Relaxed point defects in SeGa2O6 (P42/mnm)

Each is one defect in a periodic cell, named by the atoms that it adds and removes. Nearby atoms may have rearranged, and its site needn't be the most stable one. Unless it was free, the lattice is the bulk crystal's, which may come from another functional.

Se in place of one O atom (Ga20O59Se11, charge +4), loosely relaxed in r2SCAN+rVV10:
90
Lattice="4.4469 0 8.6894 4.4469 -8.8938 0 8.8938 4.4469 0" pbc="T T T"
Se 4.5 -8.852 0.047
O 3.121 -5.702 0.024
O 5.777 -3.232 0.002
O 7.584 -1.169 -0.001
O 10.238 1.276 0.007
O 5.804 -7.602 0.095
O 7.619 3.268 0.089
Ga 6.92 -6.566 1.333
O 9.652 -5.302 1.326
O 3.655 -3.592 1.333
O 8.121 -3.529 1.315
O 5.289 -0.891 1.325
O 5.277 -5.336 1.385
Ga 2.391 -2.195 1.369
Ga 6.726 -2.195 1.409
Ga 10.942 -2.229 1.386
O 9.685 -0.821 1.351
O 3.684 0.839 1.366
O 8.117 0.998 1.385
Ga 6.528 2.225 1.417
O 9.828 3.651 1.395
O 12.488 -3.492 1.487
Ga 9.015 2.85 2.849
O 7.511 -5.888 2.927
Ga 8.794 -4.484 2.883
Ga 4.535 -4.183 2.875
O 11.976 -1.418 2.894
Ga 4.554 -0.071 2.905
Ga 8.818 -0.042 2.868
O 11.723 -5.668 2.993
O 5.954 -3.045 2.974
O 10.228 -3.038 3.048
Se 13.384 -2.561 2.975
O 3.139 -1.409 3.006
O 7.502 -1.347 3
O 5.86 1.336 3.006
O 10.278 1.436 2.955
O 5.098 -5.471 4.167
O 12.507 -3.392 4.244
O 8.004 -3.48 4.344
O 9.803 -0.865 4.327
O 12.398 0.933 4.34
O 8.079 1.154 4.268
O 9.935 3.539 4.312
O 8.166 -8.041 4.413
Se 6.827 -6.952 4.436
Se 11.017 -6.635 4.364
O 9.704 -5.456 4.356
Se 6.718 -2.216 4.363
Se 10.883 -2.192 4.442
O 5.412 -1.01 4.374
Se 11.251 2.245 4.424
O 11.896 -5.716 5.645
O 7.415 -5.851 5.656
O 5.891 -3.128 5.671
O 10.269 -3.138 5.716
O 11.849 -1.374 5.682
O 7.531 -1.342 5.695
O 5.938 1.329 5.718
O 10.34 1.411 5.708
O 12.016 3.087 5.749
Ga 8.808 -4.494 5.784
Ga 13.416 -4.497 5.784
Ga 13.355 -0.052 5.755
Ga 8.867 0.114 5.791
O 14.826 -3.231 5.874
Ga 4.571 -0.064 5.861
Ga 11.129 -6.642 7.237
Ga 6.694 -2.242 7.234
O 9.672 -5.36 7.311
O 8.077 -3.613 7.336
O 12.566 -3.544 7.294
Ga 11.123 -2.225 7.301
Ga 15.588 -2.226 7.285
O 14.155 -0.857 7.328
O 9.724 -0.84 7.299
O 12.569 0.912 7.308
Ga 11.165 2.259 7.3
O 8.172 -8 7.389
O 14.15 -5.353 7.357
O 5.331 -0.85 7.416
O 8.097 0.91 7.351
O 12.006 -5.603 8.598
Se 13.353 -4.41 8.646
O 7.634 -1.247 8.641
Se 8.903 -4.488 8.664
O 14.692 -3.23 8.675
Se 8.93 -0.01 8.667
Se 13.362 0.064 8.655
O 10.248 1.231 8.675

Se in place of one O atom (Ga20O59Se11, charge +6), loosely relaxed in r2SCAN+rVV10:
90
Lattice="4.4469 0 8.6894 4.4469 -8.8938 0 8.8938 4.4469 0" pbc="T T T"
O 7.661 -5.793 0.006
O 3.101 -5.651 0.004
Se 12.863 -4.524 0.004
Se 4.438 -4.436 0.004
Se 8.999 -4.41 0.004
O 5.76 -3.209 0
O 10.243 -3.151 0.005
O 3.485 0.751 1.241
O 9.766 3.755 1.224
O 5.205 -5.364 1.331
O 3.662 -3.573 1.346
O 12.478 -3.547 1.328
O 9.644 -0.812 1.335
O 7.97 0.827 1.34
O 9.777 -5.287 1.352
O 8.091 -3.666 1.351
O 5.312 -0.846 1.367
Ga 2.141 -2.49 1.486
Ga 6.727 -2.322 1.451
Ga 11.054 -2.076 1.457
Ga 6.618 2.175 1.543
Ga 6.808 -6.238 1.592
O 5.935 -7.438 2.898
Ga 4.434 -4.44 2.939
Ga 9.001 -4.381 2.947
O 3.005 -1.418 2.899
Ga 8.824 -0.022 2.904
O 12.001 -5.84 2.961
Ga 13.382 -4.364 2.955
O 5.824 -3.088 2.984
O 10.347 -3.059 2.97
O 7.458 -1.389 2.983
O 11.93 -1.328 2.993
Ga 4.38 -0.071 2.974
O 5.755 1.377 3.013
O 10.171 1.39 3.023
O 7.625 -5.738 3.118
O 5.378 -5.406 4.345
O 12.47 -3.437 4.336
Se 6.654 -2.239 4.333
Se 11.126 -2.21 4.343
O 9.778 -0.991 4.324
O 7.872 0.891 4.334
O 12.34 0.959 4.328
Se 6.688 2.231 4.328
Se 11.094 2.24 4.327
O 9.907 3.589 4.312
O 7.961 -7.937 4.358
Se 6.69 -6.632 4.38
O 9.91 -5.367 4.372
O 7.984 -3.447 4.355
O 5.357 -0.949 4.36
O 12.114 -5.798 5.582
O 5.769 -3.114 5.645
O 7.524 -5.8 5.721
O 10.318 -3.102 5.695
O 14.772 -3.028 5.727
O 11.914 -1.369 5.702
Ga 8.838 -0.074 5.692
Ga 4.501 0.079 5.742
O 10.179 1.396 5.663
O 11.969 3.081 5.697
Ga 8.889 -4.424 5.758
Ga 13.44 -4.379 5.756
O 7.411 -1.393 5.769
Ga 13.259 -0.006 5.753
O 5.903 1.467 5.806
Ga 11.258 -6.226 7.108
Ga 11.068 2.185 7.119
Ga 6.589 -2.481 7.182
Ga 11.174 -2.317 7.23
O 14.228 -5.278 7.342
O 12.532 -3.67 7.345
O 8.112 -3.567 7.346
Ga 15.497 -2.073 7.253
O 9.758 -0.849 7.305
O 14.087 -0.809 7.336
O 12.418 0.836 7.327
O 8.036 -7.99 7.37
O 9.655 -5.356 7.364
O 7.937 0.743 7.445
O 5.322 -0.698 7.455
O 7.436 -1.282 8.687
O 11.973 -1.301 8.683
Se 9.246 -0.009 8.68
Se 13.225 -0.015 8.678
Se 6.582 0.239 8.684
O 14.525 1.307 8.679
O 10.17 1.361 8.677
O 11.961 3.022 8.683

Se in place of one O atom (Ga20O59Se11, charge -2), loosely relaxed in r2SCAN+rVV10:
90
Lattice="4.4469 0 8.6894 4.4469 -8.8938 0 8.8938 4.4469 0" pbc="T T T"
O 3.184 -5.721 0.004
O 10.257 -3.176 0.049
O 7.593 -1.241 0.024
O 5.704 1.249 0.005
O 9.88 3.342 1.242
Ga 6.778 -6.633 1.346
O 5.332 -5.221 1.296
O 8.092 -3.554 1.331
O 3.599 0.792 1.343
O 9.74 -5.269 1.35
O 3.631 -3.643 1.382
Ga 2.35 -2.309 1.416
Ga 6.68 -2.222 1.434
O 5.285 -0.867 1.361
O 9.731 -0.835 1.369
O 8.088 0.858 1.369
Ga 6.64 2.209 1.393
Ga 11.099 -2.182 1.508
O 12.494 -3.425 1.605
Se 13.911 -3.066 2.727
O 7.565 -5.795 2.894
Ga 4.497 -4.479 2.922
Ga 8.882 -4.44 2.885
Ga 4.458 -0.017 2.895
Ga 8.883 -0.022 2.913
Ga 9.216 3.523 2.88
O 11.904 -5.819 2.98
O 5.831 -3.049 2.971
O 10.169 -2.977 3.041
O 3.097 -1.435 3.034
O 7.534 -1.405 2.982
O 5.832 1.39 2.968
O 11.847 -1.265 3.062
O 10.191 1.488 3.051
O 8.021 -8.039 4.319
Se 11.088 -6.675 4.344
O 9.842 -5.37 4.34
O 7.919 -3.537 4.335
Se 6.679 -2.237 4.34
O 5.447 -0.945 4.306
O 12.402 0.904 4.348
O 7.954 0.961 4.335
Se 6.679 -6.66 4.389
O 5.389 -5.233 4.396
Se 11.052 -2.206 4.406
O 9.804 -0.87 4.366
Se 11.216 2.167 4.441
O 12.143 -3.529 4.495
O 9.965 3.481 4.542
O 7.525 -5.82 5.692
O 11.999 -5.821 5.66
O 5.821 -3.042 5.697
O 7.532 -1.401 5.683
O 11.901 -1.334 5.745
Ga 4.479 -0.014 5.709
O 5.856 1.401 5.674
O 12.065 2.969 5.745
Ga 8.89 -4.419 5.767
Ga 13.304 -4.316 5.79
O 14.661 -3.003 5.83
O 10.119 -2.936 5.765
Ga 8.883 0.005 5.788
Ga 13.348 -0.021 5.815
O 10.329 1.333 5.759
O 8.06 -8.021 7.141
Ga 11.182 -6.614 7.207
Ga 6.655 -2.22 7.234
O 5.33 -0.853 7.209
O 14.16 -5.253 7.312
O 9.759 -5.236 7.297
O 8.035 -3.614 7.333
Ga 11.113 -2.195 7.278
Ga 15.603 -2.247 7.282
O 9.747 -0.83 7.335
O 8.077 0.838 7.313
Ga 11.095 2.227 7.287
O 12.507 -3.543 7.374
O 14.164 -0.891 7.363
O 12.529 0.836 7.351
Se 4.494 0.036 8.548
O 10.313 -7.505 8.563
O 12.111 -5.67 8.646
O 7.663 -1.33 8.649
Se 8.911 -4.444 8.659
Se 13.386 -4.41 8.685
O 10.161 -3.123 8.683
Se 8.898 -0.027 8.673
Se 13.361 0.003 8.688
O 14.693 1.191 8.659
O 11.953 3.088 8.675

Se in place of one O atom (Ga20O59Se11, charge -4), loosely relaxed in r2SCAN+rVV10:
90
Lattice="4.4469 0 8.6894 4.4469 -8.8938 0 8.8938 4.4469 0" pbc="T T T"
Se 5.321 -7.121 0.017
O 2.906 -5.787 0.013
Se 4.544 -4.324 0
O 10.077 -3.16 0.005
O 2.993 -1.403 0.002
O 10.111 1.221 0.004
Se 8.729 4.233 0.001
O 9.737 -5.245 1.383
O 12.258 -3.824 1.427
O 8.022 -3.595 1.376
Ga 2.216 -2.283 1.436
Ga 11.097 -2.239 1.423
O 9.658 -0.871 1.382
O 7.998 0.811 1.361
Ga 6.583 2.167 1.443
O 9.663 3.514 1.394
O 3.603 -3.573 1.479
Ga 6.65 -2.186 1.481
O 3.554 0.889 1.54
Ga 6.879 -6.52 1.619
O 5.655 -5.056 1.639
O 5.39 -0.806 1.55
Ga 4.49 -4.448 2.93
Ga 8.912 -4.373 2.921
Ga 13.342 -4.44 2.897
Ga 4.42 -0.016 2.945
Ga 8.873 0.01 2.892
O 7.545 2.98 2.949
O 10.234 -2.977 2.982
O 3.067 -1.418 3.01
O 7.579 -1.436 3.039
O 12.024 -1.424 2.964
O 5.748 1.433 3.003
O 10.216 1.425 2.999
O 5.813 -7.431 3.076
O 5.807 -2.991 3.081
O 7.671 -5.857 3.181
O 9.941 -5.286 4.296
O 12.37 -3.539 4.308
Se 11.135 -2.184 4.316
O 9.906 -0.855 4.295
O 7.877 0.865 4.292
O 12.346 0.883 4.343
Se 6.666 2.228 4.286
Se 11.111 2.228 4.33
O 9.897 3.591 4.324
O 7.881 -8.026 4.413
Se 6.677 -6.664 4.42
O 5.469 -5.319 4.414
O 7.925 -3.539 4.368
Se 6.669 -2.205 4.374
O 5.413 -0.877 4.393
O 12.112 -5.863 5.527
O 10.242 -7.421 5.634
O 10.273 -2.984 5.606
O 12.044 -1.423 5.645
O 10.202 1.437 5.634
O 5.787 -3.033 5.705
O 14.658 -2.994 5.739
O 7.511 -1.403 5.694
Ga 8.872 -0.007 5.742
O 11.976 2.99 5.681
O 7.571 -5.893 5.762
Ga 8.931 -4.454 5.765
Ga 13.353 -4.398 5.752
Ga 4.446 0.013 5.805
Ga 13.326 0.025 5.787
Ga 11.308 -6.526 7.085
O 10.089 -5.055 7.063
O 9.831 -0.809 7.132
O 7.991 0.884 7.149
O 8.049 -3.578 7.222
Ga 11.099 -2.184 7.203
Ga 11.039 2.175 7.202
O 14.187 -5.247 7.291
O 16.702 -3.826 7.277
O 12.468 -3.599 7.304
Ga 6.662 -2.284 7.262
Ga 15.539 -2.238 7.294
O 5.211 -0.935 7.301
O 14.107 -0.866 7.309
O 12.448 0.818 7.311
O 12.163 -5.724 8.688
Se 13.332 -4.421 8.684
O 10.176 -2.948 8.687
O 12.044 -1.287 8.684
Se 8.883 -0.005 8.685
Se 13.297 -0.035 8.686
O 10.178 1.39 8.667
O 12.008 2.992 8.68

Se in place of one O atom (Ga20O59Se11, charge +3, atomic moments summing to 0.9 μB), loosely relaxed in r2SCAN+rVV10:
90
Lattice="4.4469 0 8.6894 4.4469 -8.8938 0 8.8938 4.4469 0" pbc="T T T"
O 3.102 -5.886 0.001
Se 4.631 -4.153 0.006
O 10.211 -3.211 0.007
O 5.91 -3.053 0.006
O 3.034 -1.253 0.002
O 7.581 -1.191 0.006
Se 8.873 0.051 0.007
O 10.262 1.235 0.003
O 9.678 -5.315 1.345
O 5.201 -0.855 1.348
O 3.503 0.827 1.328
O 5.299 -5.466 1.442
O 8.091 -3.564 1.356
O 3.76 -3.518 1.401
O 12.526 -3.366 1.421
O 9.687 -0.813 1.354
O 8.082 0.905 1.354
Ga 2.302 -2.313 1.498
Ga 10.926 -2.211 1.527
Ga 6.748 -2.114 1.488
Ga 6.569 2.152 1.452
O 9.648 3.297 1.513
Ga 6.921 -6.488 1.564
O 11.89 -5.784 2.932
Ga 8.927 -4.396 2.926
Ga 4.412 -0.031 2.923
Ga 8.912 0.047 2.933
O 5.934 -7.526 2.963
Ga 4.471 -4.493 2.953
Ga 13.336 -4.396 2.951
O 5.903 -3.092 2.972
O 10.311 -3.099 3.044
O 3.024 -1.346 3.005
O 7.494 -1.304 3.016
O 11.854 -1.286 3.007
O 5.828 1.324 2.991
O 10.378 1.297 3.032
O 7.545 -5.728 3.098
O 9.811 -5.439 4.328
O 12.465 -3.403 4.335
Se 6.687 -2.233 4.337
O 5.336 -0.999 4.346
O 7.999 1.013 4.324
Se 6.673 2.227 4.293
O 9.797 3.472 4.321
O 8.011 -7.885 4.352
Se 6.678 -6.649 4.362
O 5.331 -5.455 4.362
O 8.046 -3.428 4.354
Se 11.117 -2.18 4.372
O 9.766 -0.992 4.364
O 12.483 1.03 4.358
Se 11.126 2.235 4.358
O 11.99 -5.738 5.571
O 7.423 -5.76 5.71
Ga 8.928 -4.49 5.743
O 5.937 -3.162 5.667
O 10.357 -3.077 5.727
O 14.752 -3.118 5.663
O 7.454 -1.339 5.687
O 11.94 -1.282 5.691
Ga 4.468 0.034 5.73
O 10.276 1.34 5.682
O 5.928 1.363 5.708
O 11.89 3.123 5.73
Ga 13.363 -4.415 5.75
Ga 8.85 -0.014 5.76
Ga 13.346 0.069 5.775
Ga 11.364 -6.492 7.107
O 9.744 -5.475 7.246
Ga 6.755 -2.314 7.198
Ga 15.358 -2.217 7.183
Ga 11.196 -2.11 7.217
O 5.202 -1.157 7.176
Ga 11.017 2.158 7.215
O 8.077 -7.818 7.266
O 14.125 -5.312 7.336
O 12.541 -3.562 7.328
O 8.212 -3.519 7.293
O 9.644 -0.854 7.337
O 14.129 -0.812 7.345
O 12.526 0.912 7.348
O 7.943 0.827 7.355
Se 8.883 -7.047 8.68
O 11.997 -5.665 8.681
Se 13.355 -4.409 8.686
Se 8.833 -0.019 8.687
O 10.118 1.249 8.683
O 11.946 3.11 8.683
Se 13.487 3.813 8.688

Se in place of one O atom (Ga20O59Se11, charge +5, atomic moments summing to 0.9 μB), loosely relaxed in r2SCAN+rVV10:
90
Lattice="4.4469 0 8.6894 4.4469 -8.8938 0 8.8938 4.4469 0" pbc="T T T"
O 3.146 -5.727 0.047
O 5.788 -3.233 0.016
O 7.596 -1.171 0.017
O 10.241 1.291 0.015
O 5.766 -7.633 0.072
O 7.629 3.264 0.077
Ga 6.897 -6.584 1.314
O 9.655 -5.289 1.336
O 8.103 -3.545 1.322
O 5.285 -0.868 1.322
O 5.308 -5.383 1.388
O 3.693 -3.638 1.368
Ga 2.432 -2.244 1.377
Ga 6.709 -2.19 1.419
Ga 10.905 -2.176 1.393
O 9.683 -0.783 1.373
O 3.657 0.84 1.359
O 8.108 1.01 1.385
Ga 6.514 2.215 1.418
O 9.825 3.652 1.368
O 12.413 -3.505 1.54
Ga 9.026 2.822 2.827
Ga 8.826 -4.443 2.889
Ga 4.601 -4.287 2.906
Se 13.281 -2.78 2.862
O 12.08 -1.442 2.917
Ga 4.521 -0.056 2.894
Ga 8.792 -0.039 2.881
O 7.474 -5.897 2.953
O 11.73 -5.681 2.978
O 5.932 -3.034 2.983
O 3.137 -1.418 2.999
O 7.507 -1.363 3
O 5.824 1.355 3.008
O 10.289 1.417 2.952
O 10.225 -2.977 3.059
O 5.242 -5.479 4.293
O 9.712 -5.414 4.345
O 7.984 -3.501 4.346
O 12.455 -3.444 4.254
O 9.832 -0.834 4.328
O 12.418 0.903 4.334
O 8.054 1.139 4.272
O 9.934 3.533 4.297
O 8.051 -7.996 4.362
Se 11.005 -6.627 4.354
Se 6.711 -2.207 4.364
O 5.413 -0.974 4.356
Se 11.264 2.223 4.409
Se 6.808 -6.757 4.464
Se 10.889 -2.168 4.475
O 11.896 -5.735 5.643
O 7.481 -5.817 5.727
O 5.887 -3.093 5.682
O 10.265 -3.106 5.744
O 11.879 -1.374 5.691
O 7.55 -1.348 5.683
O 5.883 1.355 5.7
O 10.344 1.404 5.699
O 12.013 3.08 5.732
Ga 13.418 -4.512 5.763
Ga 8.853 -4.446 5.801
O 14.784 -3.147 5.808
Ga 4.525 -0.042 5.797
Ga 13.38 -0.028 5.779
Ga 8.864 0.12 5.79
Ga 11.12 -6.647 7.222
Ga 6.723 -2.255 7.232
O 9.691 -5.354 7.328
O 14.186 -5.312 7.34
O 12.565 -3.553 7.289
Ga 11.139 -2.209 7.323
Ga 15.597 -2.226 7.31
O 5.34 -0.875 7.34
O 9.728 -0.831 7.302
O 8.072 0.897 7.345
O 12.567 0.918 7.319
Ga 11.152 2.247 7.286
O 8.155 -8.032 7.366
O 8.09 -3.618 7.36
O 14.169 -0.844 7.352
O 12.033 -5.634 8.59
Se 13.349 -4.409 8.643
O 7.628 -1.254 8.648
Se 4.546 -0.044 8.647
Se 8.921 -4.494 8.682
O 14.684 -3.214 8.684
Se 8.921 -0.009 8.661
Se 13.363 0.078 8.665
O 10.222 1.254 8.666

Se in place of one Ga atom (Ga19O60Se11, charge +3), loosely relaxed in r2SCAN+rVV10:
90
Lattice="4.4469 0 8.6894 4.4469 -8.8938 0 8.8938 4.4469 0" pbc="T T T"
O 5.693 -7.637 0.02
O 3.208 -5.796 0.031
Se 8.901 -4.444 0.009
O 10.212 -3.174 0.035
O 3.139 -1.285 0.015
Se 8.871 0.023 0
O 10.141 1.341 0.014
O 7.642 3.178 0.003
O 5.328 -5.303 1.346
O 5.297 -0.828 1.346
O 8.019 0.86 1.345
Ga 6.7 -6.678 1.406
O 9.733 -5.283 1.368
O 3.626 -3.664 1.36
O 8.05 -3.618 1.354
Ga 2.285 -2.291 1.435
Ga 6.674 -2.224 1.429
O 9.715 -0.786 1.36
O 3.61 0.83 1.362
Ga 6.641 2.224 1.394
O 12.5 -3.638 1.492
Ga 11.059 -2.156 1.452
O 9.728 3.621 1.486
O 5.732 -7.58 2.917
O 12.052 -5.766 2.915
Ga 4.512 -4.482 2.895
Ga 8.867 -4.448 2.907
Se 13.341 -4.448 2.92
Ga 4.476 -0.003 2.897
Ga 8.834 0.03 2.894
O 7.479 -5.913 3.001
O 5.825 -3.052 2.993
O 10.241 -3.013 3.006
O 3.1 -1.435 2.994
O 7.523 -1.402 2.994
O 11.951 -1.378 3.004
O 10.287 1.374 2.992
O 5.859 1.463 2.994
O 12.468 -3.608 4.237
O 9.771 3.602 4.234
O 7.916 -7.993 4.324
O 5.415 -5.421 4.349
O 9.871 -5.352 4.33
O 7.936 -3.551 4.347
Se 6.674 -2.23 4.341
Se 11.019 -2.116 4.328
O 5.41 -0.904 4.336
O 7.923 0.969 4.338
Se 11.215 2.114 4.313
Se 6.7 -6.674 4.408
Se 11.09 -6.667 4.397
O 9.813 -0.864 4.357
O 12.424 0.864 4.351
O 10.234 1.444 5.644
O 7.545 -5.867 5.72
O 11.968 -5.827 5.705
O 10.317 -3.069 5.66
O 14.725 -3.067 5.72
O 5.819 -3.049 5.691
O 7.523 -1.406 5.693
O 11.995 -1.442 5.66
O 5.8 1.411 5.713
O 11.923 3.065 5.65
Ga 8.897 -4.438 5.785
Ga 13.346 -4.444 5.813
Ga 4.449 -0.016 5.754
Ga 8.84 0.03 5.795
Ga 13.385 -0.03 5.8
Ga 11.104 2.213 7.228
O 8.042 -8.07 7.329
Ga 11.118 -6.66 7.268
O 9.747 -5.291 7.33
O 14.206 -5.27 7.339
O 8.045 -3.648 7.348
O 12.52 -3.596 7.342
Ga 6.69 -2.249 7.253
Ga 11.117 -2.22 7.256
Ga 15.559 -2.211 7.293
O 5.299 -0.843 7.329
O 9.72 -0.831 7.318
O 8.022 0.832 7.347
O 12.491 0.841 7.312
O 14.201 -0.815 7.361
Se 4.448 -0.01 8.623
O 12.077 -5.74 8.68
Se 8.92 -4.466 8.688
O 10.171 -3.159 8.683
O 12.061 -1.278 8.682
Se 8.89 -0.006 8.687
O 10.161 1.296 8.663

Se in place of one Ga atom (Ga19O60Se11, charge +1), relaxed in r2SCAN+rVV10:
90
Lattice="4.4469 0 8.6894 4.4469 -8.8938 0 8.8938 4.4469 0" pbc="T T T"
O 3.174 -5.746 0.006
Se 8.902 -4.44 0.01
O 5.737 -3.172 0.004
O 10.196 -3.166 0.013
O 3.144 -1.284 0.001
O 7.606 -1.275 0.003
Se 8.886 0.008 -0.001
O 10.17 1.296 0
O 5.295 -5.304 1.348
O 12.494 -3.606 1.318
O 5.279 -0.846 1.346
O 8.047 0.853 1.349
O 9.734 3.593 1.325
Ga 6.702 -6.655 1.416
O 9.734 -5.286 1.36
O 3.622 -3.632 1.359
O 8.066 -3.604 1.358
Ga 2.255 -2.264 1.433
Ga 6.673 -2.224 1.435
Ga 11.091 -2.185 1.442
O 9.721 -0.819 1.361
O 3.608 0.835 1.35
Ga 6.64 2.202 1.412
Ga 4.477 -4.467 2.904
Ga 8.899 -4.439 2.913
Se 13.348 -4.448 2.903
Ga 4.449 -0.013 2.895
Ga 8.866 0.015 2.906
O 5.85 -7.506 2.977
O 7.509 -5.828 2.992
O 11.936 -5.839 2.977
O 5.841 -3.073 2.988
O 10.294 -3.061 3
O 3.051 -1.39 2.99
O 7.508 -1.387 2.99
O 11.961 -1.388 2.999
O 5.83 1.382 2.99
O 10.275 1.384 2.992
O 7.961 -7.952 4.331
O 9.829 -5.39 4.348
O 7.963 -3.508 4.345
Se 6.673 -2.23 4.34
O 5.384 -0.949 4.329
O 9.821 -0.923 4.341
O 7.949 0.948 4.348
O 12.417 0.918 4.337
Se 11.154 2.175 4.343
Se 6.702 -6.649 4.371
O 5.391 -5.399 4.351
O 12.408 -3.497 4.379
Se 11.084 -2.181 4.355
Se 6.643 2.204 4.368
O 9.831 3.504 4.37
O 7.519 -5.824 5.713
O 11.95 -5.83 5.697
O 5.837 -3.069 5.694
O 10.28 -3.053 5.703
O 14.741 -3.063 5.7
O 7.505 -1.388 5.693
O 11.95 -1.374 5.705
Ga 4.446 -0.014 5.745
O 5.825 1.375 5.707
O 10.283 1.372 5.693
O 11.955 3.052 5.687
Ga 8.901 -4.436 5.785
Ga 13.342 -4.442 5.822
Ga 8.878 0.001 5.786
Ga 13.355 -0.009 5.788
Ga 6.679 -2.237 7.249
Ga 11.116 2.218 7.246
O 8.051 -8.058 7.298
Ga 11.12 -6.668 7.257
O 9.737 -5.289 7.334
O 14.189 -5.28 7.345
O 8.06 -3.617 7.343
O 12.514 -3.593 7.35
Ga 11.114 -2.219 7.264
Ga 15.559 -2.218 7.266
O 5.284 -0.85 7.301
O 9.717 -0.848 7.333
O 14.182 -0.835 7.346
O 8.047 0.836 7.336
O 12.505 0.84 7.331
Se 4.445 -0.003 8.614
O 10.176 -7.623 8.682
O 12.067 -5.726 8.681
Se 8.905 -4.457 8.688
Se 8.886 -0.009 8.684
O 10.17 1.277 8.674
O 12.06 3.166 8.678

Se in place of one Ga atom (Ga19O60Se11, charge +2, atomic moments summing to 0.9 μB), loosely relaxed in r2SCAN+rVV10:
90
Lattice="4.4469 0 8.6894 4.4469 -8.8938 0 8.8938 4.4469 0" pbc="T T T"
O 5.714 -7.631 0.006
O 3.187 -5.765 0.017
Se 8.903 -4.442 0.012
O 10.208 -3.173 0.024
O 3.138 -1.281 0.006
Se 8.878 0.015 0
O 10.159 1.314 0.005
O 5.308 -5.307 1.346
O 5.284 -0.84 1.346
O 8.036 0.859 1.347
Ga 6.702 -6.665 1.41
O 9.732 -5.288 1.364
O 3.628 -3.643 1.359
O 8.061 -3.609 1.357
O 12.495 -3.619 1.403
Ga 2.269 -2.278 1.432
Ga 6.673 -2.224 1.432
Ga 11.074 -2.17 1.446
O 9.715 -0.806 1.361
O 3.611 0.835 1.355
Ga 6.641 2.211 1.402
O 9.732 3.603 1.402
Ga 4.494 -4.473 2.899
Ga 8.883 -4.444 2.91
Se 13.343 -4.448 2.916
Ga 4.461 -0.008 2.897
Ga 8.851 0.021 2.901
O 5.797 -7.541 2.954
O 7.491 -5.865 2.996
O 11.989 -5.801 2.951
O 5.838 -3.068 2.991
O 10.274 -3.045 3
O 3.068 -1.406 2.989
O 7.51 -1.389 2.992
O 11.959 -1.385 3
O 5.848 1.419 2.992
O 10.278 1.38 2.991
O 7.942 -7.967 4.328
O 9.847 -5.376 4.339
O 12.439 -3.553 4.312
O 7.957 -3.522 4.346
Se 6.674 -2.229 4.34
Se 11.057 -2.156 4.338
O 5.389 -0.934 4.332
O 9.817 -0.903 4.347
O 12.42 0.9 4.342
O 7.941 0.961 4.344
Se 11.18 2.151 4.325
O 9.799 3.552 4.309
Se 6.697 -6.66 4.389
Se 11.093 -6.678 4.383
O 5.398 -5.41 4.351
O 7.528 -5.842 5.715
O 11.958 -5.827 5.703
O 5.833 -3.063 5.692
O 10.307 -3.069 5.682
O 14.734 -3.066 5.711
O 7.509 -1.391 5.692
O 11.974 -1.408 5.681
Ga 4.447 -0.013 5.749
O 5.816 1.389 5.708
O 10.259 1.407 5.669
O 11.932 3.066 5.668
Ga 8.899 -4.439 5.784
Ga 13.345 -4.444 5.826
Ga 8.862 0.013 5.79
Ga 13.367 -0.016 5.793
Ga 6.685 -2.242 7.249
Ga 11.112 2.217 7.238
O 8.049 -8.062 7.315
Ga 11.118 -6.667 7.262
O 9.74 -5.294 7.332
O 14.196 -5.278 7.345
O 8.058 -3.627 7.345
O 12.521 -3.592 7.348
Ga 11.116 -2.22 7.26
Ga 15.558 -2.214 7.28
O 5.287 -0.849 7.314
O 9.717 -0.844 7.325
O 8.038 0.835 7.341
O 12.499 0.842 7.321
O 14.186 -0.828 7.353
Se 4.447 -0.007 8.62
O 12.07 -5.73 8.68
Se 8.914 -4.461 8.687
O 10.184 -3.171 8.688
O 12.053 -1.273 8.687
Se 8.887 -0.008 8.685
O 10.168 1.283 8.668
O 12.071 3.172 8.685
